Relaxed point defects in NaSiSe2 (P-1)

Each is one defect in a periodic cell, named by the atoms that it adds and removes. Nearby atoms may have rearranged, and its site needn't be the most stable one. Unless it was free, the lattice is the bulk crystal's, which may come from another functional.

One interstitial Se atom (Na12Se25Si12, charge -2), loosely relaxed in r2SCAN+rVV10:
49
Lattice="-2.0305 7.756 7.1172 7.7714 8.1812 -0.0211 -3.8074 8.4848 -7.2649" pbc="T T T"
Si 3.577 16.569 -6.551
Se -2.893 10.158 -5.651
Se 1.27 12.367 -5.648
Se 1.581 16.551 -5.539
Na 2.647 14.293 -3.917
Na 2.661 18.606 -3.596
Na 2.01 10.486 -3.524
Se 3.07 8.225 -1.98
Se 0.246 14.406 -1.932
Se 3.544 16.308 -1.927
Se -0.24 6.27 -1.767
Se -3.607 12.136 -1.664
Se 3.38 12.359 -1.731
Se 0.274 18.233 -1.67
Se -0.335 10.122 -1.647
Se -1.017 2.502 -1.487
Si 0.972 8.204 -1.218
Si 1.438 16.288 -1.228
Si 1.626 13.045 -0.572
Si 2.372 20.995 -0.534
Si 1.115 4.962 -0.322
Na -2.331 14.365 -0.277
Na 4.369 6.167 -0.216
Na 4.968 14.347 -0.117
Na -2.38 18.06 -0.097
Na 4.259 10.134 -0.044
Na -2.913 9.93 0.07
Si 0.304 11.325 0.3
Si 0.99 19.339 0.34
Si -0.328 3.321 0.489
Si 0.67 8.104 1.02
Si 1.123 16.097 1.031
Se -4.908 14.295 1.262
Se 2.328 14.147 1.409
Se -1.406 12.083 1.492
Se 1.881 6.194 1.563
Se -1.424 8.034 1.705
Se 1.747 10.083 1.673
Se 5.722 12.172 1.712
Se -0.989 16.085 1.722
Se 2.297 17.969 1.716
Na 0.058 13.806 3.395
Na -0.635 5.714 3.472
Na -0.815 10.156 3.668
Se 3.986 16.059 3.734
Se -0.057 7.835 5.227
Se 4.753 13.507 5.335
Si 5.424 15.974 5.479
Se 0.742 11.902 5.553

One interstitial Se atom (Na12Se25Si12, charge +1, atomic moments summing to 0.6 μB), relaxed in r2SCAN+rVV10:
49
Lattice="-2.0305 7.756 7.1172 7.7714 8.1812 -0.0211 -3.8074 8.4848 -7.2649" pbc="T T T"
Si 3.825 16.607 -6.162
Se 1.176 12.527 -5.684
Se -2.767 10.356 -5.474
Na 2.505 14.336 -3.88
Na 1.847 10.582 -3.605
Na -3.325 14.039 -3.509
Na 2.613 18.705 -3.498
Se 2.891 8.184 -2.127
Se 3.444 16.391 -1.99
Se 0.154 14.49 -1.935
Se -3.429 16.339 -1.903
Se -0.393 6.292 -1.783
Se 3.254 12.37 -1.816
Se -0.852 2.017 -1.659
Se -0.431 10.142 -1.681
Se 0.21 18.383 -1.687
Se -3.725 12.188 -1.524
Si 0.836 8.227 -1.312
Si 1.345 16.398 -1.258
Si 1.542 13.115 -0.616
Si 2.301 21.21 -0.456
Si 1.015 4.979 -0.433
Na 4.149 9.983 -0.408
Na 4.718 14.37 -0.391
Na 4.345 6.29 -0.255
Na -3.064 9.937 0.012
Na -2.242 14.285 -0.046
Na -2.296 18.192 0
Si -0.282 3.136 0.342
Si 0.259 11.351 0.255
Si 0.884 19.499 0.311
Si 0.737 8.169 0.965
Si 1.024 16.202 1
Se 1.89 6.227 1.405
Se 5.523 11.72 1.379
Se 2.221 14.234 1.36
Se 1.826 10.111 1.545
Se -4.842 14.224 1.523
Se -1.44 11.922 1.556
Se 5.495 8.197 1.693
Se -1.406 8.287 1.734
Se -1.065 16.172 1.732
Se 2.211 18.101 1.677
Se -1.854 5.894 2.232
Na -0.082 13.795 3.293
Na -0.414 10.163 3.734
Se 4.843 14.068 5.374
Se 0.717 11.977 5.544
Si -1.746 7.799 5.99

One interstitial Se atom (Na12Se25Si12, charge +3, atomic moments summing to 0.6 μB), loosely relaxed in r2SCAN+rVV10:
49
Lattice="-2.0305 7.756 7.1172 7.7714 8.1812 -0.0211 -3.8074 8.4848 -7.2649" pbc="T T T"
Si 3.859 16.551 -6.295
Se 1.445 12.374 -5.698
Se -2.743 10.267 -5.631
Se 1.791 16.487 -5.532
Na 2.843 14.246 -3.856
Na 2.665 18.575 -3.669
Na 1.67 10.487 -3.399
Se 0.286 14.405 -2.015
Se 2.807 8.247 -1.862
Se -3.661 12.259 -1.86
Se 3.534 16.377 -1.873
Se 0.219 18.264 -1.859
Se 6.683 10.296 -1.654
Se 3.329 12.281 -1.713
Se -0.427 6.292 -1.582
Se -0.506 10.075 -1.467
Si 1.409 16.325 -1.299
Si 0.756 8.196 -1.045
Si 2.365 21.236 -0.783
Si 1.591 13.044 -0.603
Si 1.064 4.947 -0.354
Na -2.122 14.2 -0.348
Na 4.354 6.27 -0.184
Na -3.059 10.161 -0.075
Na 4.745 14.317 -0.142
Na -2.262 18.266 -0.098
Na 4.177 10.039 0.005
Si 0.948 19.521 -0.029
Si -0.347 3.194 0.388
Si 0.271 11.342 0.379
Si 0.844 16.123 0.934
Se -4.706 14.194 1.174
Si 0.902 8.114 1.26
Se 2.108 14.219 1.443
Se -1.495 12.07 1.502
Se 5.66 12.069 1.511
Se 1.9 6.069 1.61
Se -1.232 16.134 1.632
Se 1.811 10.162 1.781
Se 1.979 18.083 1.799
Se 3.916 16.667 2.123
Se -1.041 8.069 2.582
Na -0.5 5.352 3.256
Na -0.216 13.962 3.411
Na -0.81 10.634 3.784
Se 0.026 7.898 4.808
Se 4.724 14.048 5.105
Se 0.769 12.046 5.552
Si -2.077 7.846 5.82

One interstitial Se atom (Na12Se25Si12, charge -1, atomic moments summing to 0.6 μB), relaxed in r2SCAN+rVV10:
49
Lattice="-2.0305 7.756 7.1172 7.7714 8.1812 -0.0211 -3.8074 8.4848 -7.2649" pbc="T T T"
Si 3.593 16.572 -6.478
Se 1.293 12.383 -5.656
Se -2.891 10.188 -5.647
Se 1.58 16.554 -5.536
Na 2.661 14.284 -3.899
Na 2.649 18.61 -3.594
Na 2.005 10.485 -3.523
Se 2.974 8.201 -1.924
Se 0.267 14.396 -1.917
Se 3.557 16.317 -1.947
Se -0.292 6.257 -1.793
Se -0.362 10.138 -1.653
Se -3.591 12.168 -1.699
Se 3.393 12.345 -1.725
Se 0.284 18.237 -1.667
Se -0.938 2.526 -1.584
Si 0.873 8.198 -1.21
Si 1.457 16.288 -1.236
Si 1.643 13.033 -0.564
Si 2.399 21.021 -0.574
Si 1.085 4.959 -0.364
Na 4.342 6.169 -0.192
Na 4.947 14.347 -0.154
Na -2.285 14.358 -0.248
Na 4.264 10.101 -0.077
Na -2.36 18.075 -0.086
Na -2.909 9.935 0.035
Si 0.296 11.322 0.304
Si 1 19.371 0.317
Si -0.346 3.31 0.47
Si 0.616 8.083 1.035
Si 1.122 16.107 1.02
Se -4.89 14.292 1.257
Se 2.315 14.151 1.425
Se 1.826 6.169 1.545
Se -1.416 12.068 1.496
Se -1.473 8.029 1.728
Se 1.73 10.045 1.663
Se 5.689 12.143 1.66
Se -0.982 16.106 1.725
Se 2.319 17.987 1.684
Na -0.612 5.677 3.436
Na 0.019 13.808 3.387
Na -0.672 10.159 3.641
Se 3.954 16.07 3.954
Se -0.003 7.809 5.219
Se 4.721 13.522 5.326
Se 0.741 11.91 5.552
Si 5.535 16.004 5.577

Na in place of one Si atom (Na13Se24Si11, charge +1), relaxed in r2SCAN+rVV10:
48
Lattice="-2.0305 7.756 7.1172 7.7714 8.1812 -0.0211 -3.8074 8.4848 -7.2649" pbc="T T T"
Si 3.903 16.602 -6.078
Se -2.737 10.37 -5.442
Se 1.816 16.486 -5.378
Na 2.843 14.285 -3.67
Na 2.604 18.593 -3.479
Na 1.991 10.495 -3.283
Se -0.132 17.77 -2.542
Se 2.873 8.232 -1.778
Se 0.269 14.288 -1.847
Se 3.444 16.417 -1.806
Se -0.372 6.295 -1.682
Se -0.417 10.176 -1.498
Se 6.75 10.22 -1.493
Se -3.873 12.208 -1.495
Se 3.409 12.337 -1.539
Si 1.231 16.419 -1.425
Si 0.778 8.235 -1.036
Si 1.635 13.09 -0.427
Si 0.997 4.975 -0.304
Na -2.09 18.109 -0.323
Si 2.293 21.245 -0.304
Na -2.185 14.369 -0.178
Na 4.837 14.446 -0.053
Na 4.169 6.399 0.031
Na 4.189 10.03 0.148
Na -3.001 9.992 0.164
Si 0.279 11.375 0.448
Si -0.339 3.192 0.495
Se 0.742 19.822 0.739
Si 0.954 16.395 0.893
Si 0.445 8.073 1.227
Se -4.631 14.294 1.542
Se 2.182 14.443 1.466
Se -1.448 12.116 1.622
Se 1.661 6.121 1.665
Se 5.693 12.133 1.653
Se 1.645 10.012 1.809
Se -1.101 16.418 1.755
Se 2.184 18.22 1.797
Se -1.647 8.042 1.935
Na -0.19 14.065 3.361
Na -0.658 5.667 3.55
Na -0.706 10.217 3.771
Na 3.269 11.968 3.755
Se 0.217 7.817 5.27
Se 4.697 14.036 5.563
Se 0.767 12.011 5.687
Si -1.833 7.846 6.068

Na in place of one Si atom (Na13Se24Si11, charge +3), relaxed in r2SCAN+rVV10:
48
Lattice="-2.0305 7.756 7.1172 7.7714 8.1812 -0.0211 -3.8074 8.4848 -7.2649" pbc="T T T"
Si 3.904 16.699 -5.813
Se -2.679 6.592 -5.413
Se -2.825 10.49 -5.27
Se 1.595 16.456 -5.233
Na 2.884 13.96 -3.723
Na 2.145 10.378 -3.333
Se 0.501 17.428 -3.296
Na 2.943 18.867 -3.256
Se 0.393 14.165 -1.979
Se 3.731 16.261 -2.036
Se -0.389 6.306 -1.692
Se 2.895 8.155 -1.738
Si 1.556 16.162 -1.632
Se -0.337 10.19 -1.531
Se 3.509 12.254 -1.537
Se -3.805 12.444 -1.399
Se 6.582 10.235 -1.327
Si 0.788 8.222 -1.024
Si 1.724 13.011 -0.463
Si 0.916 4.987 -0.276
Na -2.104 14.432 -0.19
Si 2.284 21.346 -0.231
Na 4.921 14.398 -0.053
Na -2.896 10.027 0.041
Na -2.488 18.179 -0.032
Na 3.981 6.235 0.096
Na 4.041 10.034 0.181
Si 0.304 11.373 0.444
Si -0.472 3.271 0.588
Se 0.773 19.762 0.574
Si 1.076 16.406 0.681
Si 0.397 8.076 1.234
Se 2.258 14.481 1.342
Se -0.965 16.455 1.548
Se -1.416 12.165 1.581
Se 2.29 18.201 1.584
Se 1.568 6.103 1.718
Se 5.582 12.132 1.806
Se -1.7 8.081 1.92
Se 1.596 10.003 1.867
Na -0.208 14.132 3.299
Na -0.809 5.815 3.596
Na 3.077 12.126 3.63
Na -0.92 10.24 3.773
Se 0.026 7.883 5.43
Se 0.65 11.942 5.698
Se 4.555 14.129 5.802
Si -1.997 7.921 6.281

Na in place of one Si atom (Na13Se24Si11, charge -1), relaxed in r2SCAN+rVV10:
48
Lattice="-2.0305 7.756 7.1172 7.7714 8.1812 -0.0211 -3.8074 8.4848 -7.2649" pbc="T T T"
Si 3.834 16.863 -6.125
Se 1.731 16.724 -5.475
Se -2.785 10.576 -5.425
Na 2.74 14.351 -3.837
Na 2.215 10.427 -3.645
Na 2.379 18.711 -3.524
Se -0.066 17.718 -2.267
Se 0.252 14.128 -1.945
Se 3.44 16.389 -1.901
Se -0.391 6.274 -1.786
Se 2.836 8.236 -1.828
Se 3.424 12.279 -1.775
Se -0.497 10.083 -1.624
Se 6.76 10.448 -1.564
Si 1.245 16.166 -1.358
Se -4.353 12.3 -1.322
Si 0.744 8.194 -1.131
Si 1.647 12.873 -0.59
Si 1.014 5.004 -0.392
Na -2.282 14.365 -0.253
Na -2.065 18.195 -0.189
Na 1.634 18.682 -0.22
Si 1.807 21.601 -0.225
Na 4.207 6.391 -0.071
Na 4.784 14.45 -0.139
Na 4.158 10.127 0.034
Na -3.021 9.966 0.186
Si 0.256 11.251 0.3
Si -0.383 3.366 0.462
Se 0.103 20.608 0.862
Si 1.191 16.065 1.011
Si 0.455 8.053 1.135
Se 2.226 13.984 1.367
Se -1.443 12.094 1.454
Se -4.74 14.553 1.472
Se 1.684 6.131 1.592
Se 5.632 12.233 1.593
Se 1.619 9.975 1.738
Se -0.973 16.189 1.686
Se -1.629 8.036 1.858
Se 2.588 17.445 2.089
Na -0.053 13.908 3.354
Na -0.776 5.766 3.57
Na -0.7 10.246 3.654
Se 0.228 7.965 5.285
Se 4.623 14.446 5.357
Se 0.725 12.012 5.585
Si -1.86 8.074 6.015

Na in place of one Si atom (Na13Se24Si11, charge -3), relaxed in r2SCAN+rVV10:
48
Lattice="-2.0305 7.756 7.1172 7.7714 8.1812 -0.0211 -3.8074 8.4848 -7.2649" pbc="T T T"
Se 1.233 12.345 -5.658
Se -2.661 10.995 -5.352
Na 4.081 16.588 -4.922
Se 1.103 16.495 -4.449
Na 2.747 13.985 -3.878
Na 2.122 10.359 -3.702
Na 2.475 18.966 -3.634
Se 0.288 14.084 -2.078
Se 3.659 16.347 -2.055
Se -0.36 6.402 -1.954
Si 1.361 16.34 -2.032
Se 2.967 8.218 -1.839
Se -3.82 12.327 -1.806
Se 0.173 18.479 -1.83
Se -0.304 10.202 -1.712
Se 3.471 12.164 -1.739
Se 6.759 10.13 -1.322
Si 0.834 8.25 -1.215
Si 1.707 12.977 -0.658
Si 0.905 5 -0.508
Si 2.321 21.181 -0.428
Na -2.298 14.291 -0.314
Na 4.899 14.4 -0.322
Na -2.963 10.119 -0.151
Na -2.426 18.221 -0.086
Si 0.894 19.453 0.148
Na 4.256 6.247 0.167
Na 4.232 10.045 0.214
Si 0.368 11.33 0.297
Si 1.081 16.177 0.38
Si -0.365 3.311 0.474
Si 0.453 8.097 1.034
Se 2.327 14.333 1.148
Se 2.273 17.959 1.321
Se -1.365 12.07 1.439
Se -0.924 16.131 1.413
Se 1.552 6.141 1.502
Se 5.587 12.283 1.52
Se -4.629 13.646 1.581
Se -1.671 8.119 1.669
Se 1.657 9.967 1.715
Na 0.053 13.976 3.204
Na -0.881 5.883 3.522
Na -0.836 10.104 3.754
Se 0.267 7.888 5.263
Se 0.64 12.057 5.455
Se 4.758 14.194 5.68
Si -1.618 7.845 6.621

Na in place of one Si atom (Na13Se24Si11, charge +2, atomic moments summing to 0.6 μB), relaxed in r2SCAN+rVV10:
48
Lattice="-2.0305 7.756 7.1172 7.7714 8.1812 -0.0211 -3.8074 8.4848 -7.2649" pbc="T T T"
Si 3.865 16.604 -6.021
Se -2.765 10.367 -5.41
Se 1.756 16.496 -5.317
Na 2.839 14.226 -3.698
Na 2.676 18.663 -3.476
Na 1.975 10.484 -3.314
Se -0.005 17.869 -2.385
Se 0.294 14.301 -1.877
Se 3.523 16.391 -1.858
Se 2.881 8.235 -1.791
Se -0.365 6.293 -1.683
Se 3.422 12.329 -1.564
Se -0.408 10.173 -1.497
Se 6.71 10.22 -1.466
Se -3.86 12.235 -1.498
Si 1.344 16.354 -1.437
Si 0.789 8.23 -1.038
Si 1.659 13.074 -0.442
Si 0.994 4.969 -0.3
Si 2.287 21.257 -0.326
Na -2.193 14.346 -0.183
Na -2.234 18.108 -0.246
Na 4.887 14.432 -0.064
Na 4.137 6.387 0.043
Na 4.161 10.048 0.142
Na -2.96 10.023 0.161
Si 0.289 11.372 0.443
Si -0.361 3.199 0.508
Se 0.73 19.771 0.639
Si 0.986 16.356 0.896
Si 0.455 8.068 1.227
Se 2.22 14.428 1.452
Se -1.429 12.13 1.611
Se -4.68 14.277 1.56
Se 1.66 6.111 1.672
Se 5.671 12.141 1.667
Se -1.073 16.383 1.706
Se 2.188 18.224 1.725
Se 1.65 10.013 1.818
Se -1.637 8.049 1.939
Na -0.177 14.041 3.381
Na -0.672 5.68 3.55
Na 3.241 12.061 3.652
Na -0.752 10.231 3.766
Se 0.163 7.816 5.312
Se 4.659 14.046 5.588
Se 0.758 11.998 5.679
Si -1.892 7.854 6.108

Na in place of one Si atom (Na13Se24Si11, charge -2, atomic moments summing to 0.5 μB), relaxed in r2SCAN+rVV10:
48
Lattice="-2.0305 7.756 7.1172 7.7714 8.1812 -0.0211 -3.8074 8.4848 -7.2649" pbc="T T T"
Se -2.725 10.578 -5.72
Se 1.285 12.401 -5.617
Na 3.694 16.441 -5.03
Se 0.909 16.492 -4.372
Na 2.806 13.918 -3.763
Na 2.132 10.362 -3.675
Na 2.532 18.921 -3.576
Se 3.644 16.362 -2.115
Se -0.373 6.4 -1.958
Se 0.327 14.055 -2.038
Si 1.349 16.347 -2.008
Se 2.964 8.2 -1.811
Se -3.788 12.392 -1.797
Se 0.239 18.57 -1.8
Se -0.293 10.195 -1.68
Se 3.496 12.129 -1.658
Se 6.694 10.123 -1.453
Si 0.83 8.238 -1.194
Si 0.906 4.996 -0.554
Si 1.722 12.96 -0.592
Si 2.395 21.239 -0.366
Na -2.226 14.307 -0.301
Na 4.885 14.414 -0.308
Na -2.95 10.104 -0.174
Na -2.255 18.286 -0.155
Na 4.197 6.216 0.172
Si 0.944 19.51 0.185
Na 4.179 9.996 0.27
Si 0.367 11.309 0.34
Si -0.405 3.297 0.356
Si 1.096 16.21 0.399
Si 0.435 8.054 1.051
Se 2.335 14.364 1.178
Se 2.309 17.985 1.332
Se -0.915 16.18 1.409
Se 1.528 6.067 1.491
Se -1.379 12.071 1.451
Se 5.634 12.217 1.532
Se -4.554 13.801 1.596
Se -1.685 8.089 1.699
Se 1.633 9.919 1.76
Na 0.035 14.009 3.185
Na -0.898 5.892 3.529
Na -0.816 10.161 3.671
Se 0.303 7.942 5.268
Se 0.646 12.056 5.429
Se 4.795 14.316 5.841
Si -1.601 8.027 6.443

Na in place of one Se atom (Na13Se23Si12, charge +3), relaxed in r2SCAN+rVV10:
48
Lattice="-2.0305 7.756 7.1172 7.7714 8.1812 -0.0211 -3.8074 8.4848 -7.2649" pbc="T T T"
Si 3.784 16.629 -6.206
Se -2.801 10.361 -5.535
Se 1.702 16.414 -5.49
Na 2.46 18.578 -3.82
Na 2.879 14.326 -3.732
Na 2.171 10.454 -3.378
Na -1.607 12.274 -3.443
Se 3.566 16.461 -1.963
Se 2.966 8.214 -1.888
Se 0.306 14.348 -1.934
Se 0.245 18.248 -1.897
Se -0.282 6.273 -1.82
Se 6.81 10.314 -1.652
Se 3.453 12.378 -1.695
Se -0.331 10.164 -1.594
Se -4.142 12.007 -1.585
Si 1.446 16.301 -1.348
Si 0.876 8.18 -1.162
Si 2.049 21.527 -0.566
Si 1.718 13.066 -0.502
Si 1.696 19.291 -0.47
Si 1.061 4.954 -0.407
Na 4.2 6.321 -0.18
Na 4.951 14.442 -0.181
Na -2.335 18.019 -0.198
Na 4.184 10.051 0.018
Na -2.146 14.461 -0.048
Na -2.825 9.95 0.149
Si -0.363 3.265 0.367
Si 0.35 11.361 0.365
Si 1.097 16.251 0.924
Si 0.521 8.106 1.112
Se -4.8 14.255 1.361
Se 2.321 14.336 1.418
Se -1.407 12.128 1.47
Se 5.649 12.108 1.505
Se 2.27 18.242 1.485
Se 1.71 6.116 1.574
Se 1.706 10.016 1.743
Se -1.575 8.08 1.812
Se -0.955 16.371 1.757
Na -0.895 5.792 3.285
Na 0.042 13.872 3.359
Na -0.605 10.221 3.667
Se 0.244 7.68 5.236
Se 4.631 14.274 5.226
Se 0.821 11.929 5.649
Si -1.851 7.939 5.936

Na in place of one Se atom (Na13Se23Si12, charge -1), loosely relaxed in r2SCAN+rVV10:
48
Lattice="-2.0305 7.756 7.1172 7.7714 8.1812 -0.0211 -3.8074 8.4848 -7.2649" pbc="T T T"
Si -3.624 8.511 -5.744
Se 1.17 12.46 -5.681
Se 1.831 16.587 -5.507
Na -2.432 10.412 -3.876
Na 2.67 14.306 -3.911
Na 2.083 18.777 -3.7
Na 2.036 10.573 -3.551
Se 3.477 16.432 -1.958
Se -0.345 6.38 -1.937
Se 2.958 8.299 -1.947
Se -3.827 12.208 -1.864
Se 0.273 14.407 -1.932
Se -0.337 10.225 -1.682
Se 3.414 12.383 -1.71
Se 0.078 18.245 -1.688
Se 6.875 10.209 -1.528
Si 0.853 8.231 -1.263
Si 1.373 16.359 -1.274
Si 1.674 13.105 -0.557
Si 2.249 21.168 -0.615
Si 0.958 4.926 -0.502
Na -2.283 14.325 -0.249
Na 4.959 14.422 -0.211
Na 4.28 6.326 -0.103
Na -2.496 18.252 -0.077
Na -2.996 10.074 0.004
Na 4.345 10.104 0.009
Si 0.84 19.473 0.207
Si 0.32 11.392 0.309
Si -0.149 3.137 0.532
Si 0.507 8.109 0.998
Si 1.059 16.212 0.984
Se -4.777 13.955 1.354
Se 2.305 14.289 1.411
Se 1.671 6.177 1.463
Se -1.422 12.101 1.457
Se 5.754 12.233 1.496
Se 1.697 10.028 1.634
Se 2.233 18.139 1.586
Se -1.592 8.135 1.715
Se -1.031 16.189 1.72
Na -0.017 13.898 3.332
Na -0.753 5.856 3.405
Na -0.67 10.137 3.704
Se 0.296 7.85 5.342
Se 0.731 12.05 5.442
Se 4.792 14.196 5.434
Si -1.753 7.894 6.295

Na in place of one Se atom (Na13Se23Si12, charge -3), loosely relaxed in r2SCAN+rVV10:
48
Lattice="-2.0305 7.756 7.1172 7.7714 8.1812 -0.0211 -3.8074 8.4848 -7.2649" pbc="T T T"
Si -3.844 9.267 -6.111
Se 1.222 12.474 -5.552
Se 1.852 16.713 -5.5
Se -2.176 9.689 -4.681
Na -0.517 7.36 -4.424
Na 2.805 14.452 -3.894
Na 2.41 18.668 -3.565
Na 2.057 10.618 -3.412
Se 2.939 8.236 -1.963
Se -0.335 5.75 -1.913
Si 0.579 8.225 -1.865
Se -3.921 12.251 -1.923
Se 0.364 14.484 -1.793
Se 3.468 16.494 -1.826
Se 3.477 12.462 -1.717
Se -0.384 10.754 -1.625
Se 0.115 18.255 -1.542
Si 1.424 16.398 -0.964
Na -2.28 14.036 -0.554
Si 2.262 21.2 -0.579
Si 0.995 4.657 -0.455
Si 1.809 13.196 -0.443
Na 5.021 14.444 -0.303
Na 4.238 6.322 -0.056
Na 4.196 10.075 -0.087
Na -2.916 10.243 -0.055
Na -2.463 18.154 0.189
Si -0.458 2.949 0.314
Si 0.395 11.536 0.317
Si 0.891 19.518 0.301
Si 0.396 8.103 0.502
Se 1.549 6.173 1.289
Se -4.746 14.029 1.275
Si 0.932 16.228 1.293
Se -1.613 8.17 1.525
Se 1.641 9.897 1.46
Se 5.682 12.162 1.451
Se 2.506 14.409 1.455
Se 2.291 18.226 1.641
Se -1.225 12.352 1.658
Na -0.742 5.878 3.257
Na 0.528 13.704 3.545
Na -0.587 10.102 3.569
Se 0.304 7.836 5.282
Se 4.713 17.907 5.253
Se 4.741 14.187 5.393
Se 0.84 11.774 5.605
Si -1.802 7.89 6.068

Na in place of one Se atom (Na13Se23Si12, charge +2, atomic moments summing to 0.5 μB), relaxed in r2SCAN+rVV10:
48
Lattice="-2.0305 7.756 7.1172 7.7714 8.1812 -0.0211 -3.8074 8.4848 -7.2649" pbc="T T T"
Si 3.788 16.625 -6.175
Se 1.155 12.373 -5.599
Se -2.846 10.359 -5.45
Se 1.68 16.541 -5.503
Na 2.664 14.307 -3.849
Na 2.422 18.68 -3.654
Na 2.028 10.758 -3.408
Se 2.734 8.243 -2.217
Se 3.571 16.465 -1.971
Se 0.38 14.479 -1.87
Se -0.419 6.314 -1.791
Se -3.896 12.175 -1.768
Se 3.526 12.425 -1.709
Se 6.777 10.235 -1.613
Se -0.41 10.284 -1.613
Se 0.185 18.299 -1.604
Si 0.743 8.277 -1.22
Si 1.495 16.422 -1.241
Na -2.256 14.12 -0.725
Si 2.238 21.219 -0.585
Si 1.793 13.136 -0.55
Si 0.987 4.972 -0.411
Na 4.983 14.485 -0.182
Na 4.261 6.239 -0.121
Na 4.195 10.038 -0.08
Na -2.445 18.203 -0.076
Na -2.943 10.107 0.047
Si 0.395 11.445 0.304
Si 0.883 19.502 0.323
Si -0.386 3.228 0.393
Si 0.492 8.145 1.057
Si 1.348 16.241 1.054
Se -4.793 14.234 1.392
Se 2.548 14.296 1.407
Se 1.689 6.198 1.494
Se 5.643 12.143 1.507
Se -1.297 12.328 1.494
Se 1.701 10.057 1.67
Se 2.319 18.23 1.726
Se -1.6 8.148 1.779
Na -2.083 14.931 2.588
Na -0.71 5.744 3.359
Na 0.734 13.486 3.397
Na -0.71 10.202 3.66
Se 0.263 7.859 5.263
Se 4.728 14.124 5.311
Se 0.696 11.916 5.603
Si -1.844 7.853 5.975

Na in place of one Se atom (Na13Se23Si12, charge -2, atomic moments summing to 0.5 μB), loosely relaxed in r2SCAN+rVV10:
48
Lattice="-2.0305 7.756 7.1172 7.7714 8.1812 -0.0211 -3.8074 8.4848 -7.2649" pbc="T T T"
Si -3.797 9.3 -6.116
Se 1.228 12.485 -5.587
Se 1.891 16.752 -5.529
Se -2.124 9.714 -4.678
Na -0.418 7.416 -4.487
Na 2.817 14.456 -3.942
Na 2.392 18.691 -3.561
Na 2.072 10.66 -3.473
Se 2.881 8.24 -2.024
Se -0.343 5.975 -1.901
Se -3.875 12.228 -1.91
Se 0.342 14.443 -1.854
Se 3.446 16.471 -1.844
Se 3.477 12.445 -1.744
Si 0.648 8.229 -1.56
Se -0.359 10.496 -1.626
Se 0.11 18.262 -1.571
Si 1.39 16.376 -1.014
Na -2.295 14.101 -0.571
Si 2.305 21.192 -0.568
Si 0.968 4.724 -0.459
Si 1.781 13.159 -0.506
Na 4.972 14.472 -0.269
Na 4.274 6.316 -0.057
Na 4.197 10.089 -0.099
Na -2.964 10.192 -0.027
Na -2.475 18.186 0.15
Si -0.475 2.987 0.289
Si 0.404 11.472 0.309
Si 0.902 19.507 0.283
Si 0.426 8.087 0.754
Si 0.872 16.186 1.233
Se -4.709 14.043 1.277
Se 1.578 6.141 1.368
Se 5.662 12.183 1.431
Se 2.451 14.366 1.405
Se -1.623 8.153 1.629
Se 1.677 9.923 1.551
Se -1.261 12.3 1.573
Se 2.25 18.158 1.631
Na -0.757 5.821 3.312
Na 0.529 13.655 3.467
Na -0.63 10.133 3.592
Se 0.315 7.87 5.251
Se 4.695 17.923 5.251
Se 4.775 14.189 5.411
Se 0.79 11.83 5.588
Si -1.779 7.911 6.062

Si in place of one Na atom (Na11Se24Si13, charge +1), relaxed in r2SCAN+rVV10:
48
Lattice="-2.0305 7.756 7.1172 7.7714 8.1812 -0.0211 -3.8074 8.4848 -7.2649" pbc="T T T"
Si 3.836 16.6 -6.155
Se 1.264 12.456 -5.651
Se -2.786 10.355 -5.506
Se 1.747 16.544 -5.418
Na 2.725 14.234 -3.84
Na 2.597 18.714 -3.62
Na 1.911 10.56 -3.521
Se 2.809 8.296 -1.895
Se 0.351 14.494 -1.946
Se 3.646 16.477 -1.877
Se -0.417 6.272 -1.845
Se 3.348 12.314 -1.676
Se 0.302 18.349 -1.691
Se -0.56 10.155 -1.61
Se 6.728 10.182 -1.586
Se -3.72 12.201 -1.637
Si 0.714 8.203 -1.195
Si 1.489 16.409 -1.235
Si 0.973 4.944 -0.463
Si 1.619 13.089 -0.537
Si 2.32 21.227 -0.501
Na -2.184 14.403 -0.259
Na 4.875 14.353 -0.175
Na 4.247 6.27 -0.112
Si -2.972 10.065 -0.079
Na -2.314 18.19 -0.091
Na 4.137 10.053 0.07
Si 0.221 11.369 0.314
Si 0.956 19.493 0.291
Si -0.37 3.198 0.384
Si 1.155 16.202 1.01
Si 0.404 8.094 1.062
Se -4.728 14.238 1.431
Se 2.299 14.223 1.445
Se 1.6 6.143 1.506
Se -1.557 12.054 1.465
Se 5.668 12.118 1.534
Se 2.393 18.134 1.605
Se -1.725 8.12 1.725
Se 1.571 10.021 1.69
Se -0.944 16.212 1.706
Na -0.712 5.743 3.36
Na -0.054 13.9 3.362
Na -0.741 10.18 3.677
Se 0.243 7.839 5.219
Se 4.795 14.05 5.338
Se 0.692 11.989 5.498
Si -1.839 7.826 5.985

Si in place of one Na atom (Na11Se24Si13, charge +3), relaxed in r2SCAN+rVV10:
48
Lattice="-2.0305 7.756 7.1172 7.7714 8.1812 -0.0211 -3.8074 8.4848 -7.2649" pbc="T T T"
Si 3.919 16.601 -6.139
Se 1.337 12.386 -5.626
Se -2.733 10.385 -5.545
Se 1.859 16.455 -5.329
Na 2.868 14.108 -3.875
Na 2.655 18.692 -3.677
Na 1.865 10.531 -3.515
Se 0.528 14.595 -2.005
Se -0.488 6.253 -1.927
Se 2.692 8.361 -1.825
Se 3.874 16.612 -1.74
Se 0.433 18.376 -1.681
Se 6.674 10.114 -1.563
Se -0.767 10.171 -1.599
Se 3.309 12.205 -1.631
Se -3.671 12.005 -1.52
Si 0.582 8.186 -1.24
Si 1.627 16.472 -1.216
Si 0.887 4.959 -0.483
Si 1.624 13.108 -0.537
Si 2.398 21.224 -0.395
Na -2.105 14.473 -0.35
Na 4.888 14.213 -0.214
Na -2.268 18.18 -0.161
Si -2.962 10.056 -0.056
Na 4.249 6.248 -0.042
Na 4.12 9.981 0.21
Si 0.143 11.386 0.248
Si 1.042 19.485 0.323
Si -0.398 3.17 0.373
Si 0.25 8.164 1.004
Si 1.334 16.182 1.019
Se -1.801 11.871 1.337
Se -4.572 14.279 1.445
Se 1.372 6.218 1.517
Se -2.004 8.312 1.508
Se 2.372 14.163 1.457
Se 5.65 12.077 1.556
Se 2.642 18.169 1.565
Se 1.414 10.051 1.688
Se -0.775 16.21 1.664
Na -0.76 5.648 3.398
Na 0.018 13.962 3.43
Na -0.814 10.228 3.759
Se 0.219 7.82 5.105
Se 4.87 13.957 5.4
Se 0.663 12.046 5.541
Si -1.825 7.798 5.987
